Relaxed surfaces of BaO2 (I4/mmm)

Miller indices refer to the conventional cell with roughly a = 3.8 Å, c = 6.8 Å. A slab's termination, or an adsorbate's site, needn't be the most stable one. Unless it was free, the lattice is the bulk crystal's, which may come from another functional.

A (001) slab (3 Ba and 6 O atoms), relaxed in r2SCAN:
9
Lattice="3.8103 0 0 0 3.8103 0 0 0 24.1381" pbc="T T F"
O 0 0 7.904
Ba 1.905 1.905 8.673
O 0 0 9.395
O 1.905 1.905 11.33
Ba 0 0 12.069
O 1.905 1.905 12.808
O 0 0 14.743
Ba 1.905 1.905 15.465
O 0 0 16.234

A (001) slab with H2O added as an adsorbate (6 Ba, 2 H and 13 O atoms), relaxed in r2SCAN with the first 12 atoms held:
21
Lattice="3.8103 3.8103 0 -3.8103 3.8103 0 0 0 24.1381" pbc="T T F"
O 0 0 6.654
O 0 3.81 6.654
Ba -1.905 1.905 7.423
Ba 1.905 1.905 7.423
O 0 0 8.145
O 0 3.81 8.145
O -1.905 1.905 10.08
O 1.905 1.905 10.08
Ba 0 0 10.819
Ba 0 3.81 10.819
O -1.905 1.905 11.558
O 1.905 1.905 11.558
O 0.041 3.797 13.54
O 0.004 7.612 13.478
Ba -1.894 1.908 14.199
Ba -1.886 5.687 14.254
O -0.044 3.844 15.028
O 3.794 3.814 14.966
H 0.915 3.226 16.508
O 1.5 2.624 17.005
H 2.232 3.171 17.302

A (001) slab with H2O added as an adsorbate (6 Ba, 2 H and 13 O atoms), relaxed in r2SCAN with the first 12 atoms held:
21
Lattice="3.8103 3.8103 0 -3.8103 3.8103 0 0 0 24.1381" pbc="T T F"
O 0 0 6.654
O 0 3.81 6.654
Ba -1.905 1.905 7.423
Ba 1.905 1.905 7.423
O 0 0 8.145
O 0 3.81 8.145
O -1.905 1.905 10.08
O 1.905 1.905 10.08
Ba 0 0 10.819
Ba 0 3.81 10.819
O -1.905 1.905 11.558
O 1.905 1.905 11.558
O 0.022 3.81 13.48
O 3.778 3.81 13.503
Ba -1.904 1.924 14.218
Ba -1.904 5.697 14.218
O 0.024 3.81 14.969
O 3.769 3.81 14.993
H -2.93 3.113 17.336
H -2.93 4.608 17.336
O -2.364 3.86 17.55
